Relaxed crystal structures

Tl2HfF6 (Fm-3m), relaxed in r2SCAN:
{"group": "Fm-3m", "cell": {"a": 8.744}, "sites": [["Tl", "8c", 0.25, 0.25, 0.25], ["Hf", "4a", 0, 0, 0], ["F", "24e", 0.2286, 0, 0]]}

TlHgTaF6 (F-43m), relaxed in r2SCAN:
{"group": "F-43m", "cell": {"a": 9.536}, "sites": [["Ta", "4a", 0, 0, 0], ["Tl", "4b", 0.5, 0.5, 0.5], ["Hg", "4c", 0.25, 0.25, 0.25], ["F", "24f", 0.2001, 0, 0]]}

TlPbLuF6 (F-43m), relaxed in r2SCAN:
{"group": "F-43m", "cell": {"a": 9.112}, "sites": [["Lu", "4a", 0, 0, 0], ["Pb", "4b", 0.5, 0.5, 0.5], ["Tl", "4c", 0.25, 0.25, 0.25], ["F", "24f", 0.2335, 0, 0]]}

Tl2HfF6 (F-43m), relaxed in r2SCAN:
{"group": "F-43m", "cell": {"a": 9.364}, "sites": [["Hf", "4a", 0, 0, 0], ["Tl", "4b", 0.5, 0.5, 0.5], ["Tl", "4c", 0.25, 0.25, 0.25], ["F", "24f", 0.2136, 0, 0]]}

Tl2SiF6 (F-43m), relaxed in r2SCAN:
{"group": "F-43m", "cell": {"a": 8.789}, "sites": [["Si", "4a", 0, 0, 0], ["Tl", "4b", 0.5, 0.5, 0.5], ["Tl", "4c", 0.25, 0.25, 0.25], ["F", "24f", 0.1931, 0, 0]]}

Tl2HfF6 (R3m), relaxed in r2SCAN:
{"group": "R3m", "cell": {"a": 6.868, "c": 15.317}, "sites": [["Hf", "3a", 0, 0, 0], ["Tl", "3a", 0, 0, 0.5004], ["Tl", "3a", 0, 0, 0.23], ["F", "9b", 0.131, 0.869, 0.0846], ["F", "9b", 0.8601, 0.1399, 0.9297]]}

Tl2GeF6 (R3), relaxed in r2SCAN:
{"group": "R3", "cell": {"a": 6.489, "c": 14.426}, "sites": [["Ge", "3a", 0, 0, 0], ["Tl", "3a", 0, 0, 0.5038], ["Tl", "3a", 0, 0, 0.2451], ["F", "9b", 0.1925, 0.9436, 0.0737], ["F", "9b", 0.8023, 0.052, 0.9286]]}
